Relaxed structures: Y4RhAl

In Y4RhAl, one Al atom in 4 was replaced by Ge or Tl. All runs used one cell of 24 atoms, in which the atoms and the lattice relaxed.

Y4RhAl (F-43m), relaxed in PBEsol:
{"group": "F-43m", "cell": {"a": 13.348}, "sites": [["Al", "16e", 0.0776, 0.0776, 0.5776], ["Rh", "16e", 0.1425, 0.1425, 0.1425], ["Y", "16e", 0.1482, 0.1482, 0.3518], ["Y", "24f", 0, 0, 0.1924], ["Y", "24g", 0.0628, 0.25, 0.75]]}

Y4RhAl (F-43m), relaxed in HSE03:
{"group": "F-43m", "cell": {"a": 13.529}, "sites": [["Al", "16e", 0.1721, 0.1721, 0.3279], ["Rh", "16e", 0.1078, 0.1078, 0.8922], ["Y", "16e", 0.1012, 0.1012, 0.1012], ["Y", "24f", 0, 0, 0.3126], ["Y", "24g", 0.058, 0.25, 0.75]]}

Y4RhAl (F-43m), relaxed in HSE06:
{"group": "F-43m", "cell": {"a": 13.525}, "sites": [["Al", "16e", 0.078, 0.078, 0.578], ["Rh", "16e", 0.1424, 0.1424, 0.1424], ["Y", "16e", 0.1488, 0.1488, 0.3512], ["Y", "24f", 0, 0, 0.1916], ["Y", "24g", 0.0625, 0.25, 0.75]]}

Ge substituting for Al in Y4RhAl (F-43m), 1 in 4, relaxed in r2SCAN:
{"group": "R3m", "cell": {"a": 9.503, "c": 23.578}, "sites": [["Al", "9b", 0.1041, 0.2082, 0.2224], ["Ge", "3a", 0, 0, 0.3374], ["Rh", "3a", 0, 0, 0.8926], ["Rh", "9b", 0.1903, 0.3806, 0.7027], ["Y", "3a", 0, 0, 0.1022], ["Y", "9b", 0.0599, 0.53, 0.6323], ["Y", "9b", 0.0774, 0.5387, 0.4807], ["Y", "9b", 0.0837, 0.5419, 0.229], ["Y", "9b", 0.2049, 0.4098, 0.3522], ["Y", "9b", 0.2083, 0.4167, 0.1034]]}

Ge substituting for Al in Y4RhAl (F-43m), 1 in 4, relaxed in PBEsol:
{"group": "R3m", "cell": {"a": 9.391, "c": 23.213}, "sites": [["Al", "9b", 0.1042, 0.2083, 0.223], ["Ge", "3a", 0, 0, 0.3346], ["Rh", "3a", 0, 0, 0.8931], ["Rh", "9b", 0.1908, 0.3816, 0.7026], ["Y", "3a", 0, 0, 0.1029], ["Y", "9b", 0.059, 0.5295, 0.6323], ["Y", "9b", 0.0777, 0.5389, 0.4806], ["Y", "9b", 0.0835, 0.5417, 0.2291], ["Y", "9b", 0.2048, 0.4097, 0.3522], ["Y", "9b", 0.2084, 0.4167, 0.1033]]}

Ge substituting for Al in Y4RhAl (F-43m), 1 in 4, relaxed in HSE06:
{"group": "R3m", "cell": {"a": 9.507, "c": 23.572}, "sites": [["Al", "9b", 0.1047, 0.2094, 0.2225], ["Ge", "3a", 0, 0, 0.3374], ["Rh", "3a", 0, 0, 0.8929], ["Rh", "9b", 0.1908, 0.3817, 0.7028], ["Y", "3a", 0, 0, 0.1023], ["Y", "9b", 0.0609, 0.5305, 0.6323], ["Y", "9b", 0.0786, 0.5393, 0.4803], ["Y", "9b", 0.0838, 0.5419, 0.2289], ["Y", "9b", 0.2057, 0.4113, 0.3525], ["Y", "9b", 0.2086, 0.4171, 0.1032]]}

Tl substituting for Al in Y4RhAl (F-43m), 1 in 4, relaxed in r2SCAN:
{"group": "R3m", "cell": {"a": 9.587, "c": 23.503}, "sites": [["Al", "9b", 0.1046, 0.2091, 0.2222], ["Rh", "3a", 0, 0, 0.8919], ["Rh", "9b", 0.1895, 0.3791, 0.7024], ["Tl", "3a", 0, 0, 0.3325], ["Y", "3a", 0, 0, 0.1011], ["Y", "9b", 0.0647, 0.5323, 0.6326], ["Y", "9b", 0.0769, 0.5385, 0.4806], ["Y", "9b", 0.0834, 0.5417, 0.2293], ["Y", "9b", 0.2064, 0.4128, 0.3525], ["Y", "9b", 0.2068, 0.4135, 0.1053]]}

Tl substituting for Al in Y4RhAl (F-43m), 1 in 4, relaxed in PBEsol:
{"group": "R3m", "cell": {"a": 9.464, "c": 23.206}, "sites": [["Al", "9b", 0.1046, 0.2092, 0.2224], ["Rh", "3a", 0, 0, 0.8922], ["Rh", "9b", 0.1901, 0.3802, 0.7024], ["Tl", "3a", 0, 0, 0.332], ["Y", "3a", 0, 0, 0.1016], ["Y", "9b", 0.0639, 0.5319, 0.6325], ["Y", "9b", 0.0772, 0.5386, 0.4806], ["Y", "9b", 0.0836, 0.5418, 0.2292], ["Y", "9b", 0.2064, 0.4128, 0.3525], ["Y", "9b", 0.2068, 0.4136, 0.1052]]}

Tl substituting for Al in Y4RhAl (F-43m), 1 in 4, relaxed in HSE03:
{"group": "R3m", "cell": {"a": 9.596, "c": 23.512}, "sites": [["Al", "9b", 0.1052, 0.2103, 0.2221], ["Rh", "3a", 0, 0, 0.892], ["Rh", "9b", 0.1897, 0.3793, 0.7023], ["Tl", "3a", 0, 0, 0.3321], ["Y", "3a", 0, 0, 0.1008], ["Y", "9b", 0.0658, 0.5329, 0.6328], ["Y", "9b", 0.0776, 0.5388, 0.4805], ["Y", "9b", 0.0834, 0.5417, 0.2294], ["Y", "9b", 0.2067, 0.4133, 0.3527], ["Y", "9b", 0.2069, 0.4138, 0.1053]]}

Tl substituting for Al in Y4RhAl (F-43m), 1 in 4, relaxed in HSE06:
{"group": "R3m", "cell": {"a": 9.593, "c": 23.499}, "sites": [["Al", "9b", 0.1052, 0.2105, 0.2221], ["Rh", "3a", 0, 0, 0.8922], ["Rh", "9b", 0.1899, 0.3797, 0.7023], ["Tl", "3a", 0, 0, 0.3321], ["Y", "3a", 0, 0, 0.1008], ["Y", "9b", 0.0656, 0.5328, 0.6328], ["Y", "9b", 0.078, 0.539, 0.4804], ["Y", "9b", 0.0832, 0.5416, 0.2295], ["Y", "9b", 0.2068, 0.4137, 0.3528], ["Y", "9b", 0.2069, 0.4137, 0.1052]]}
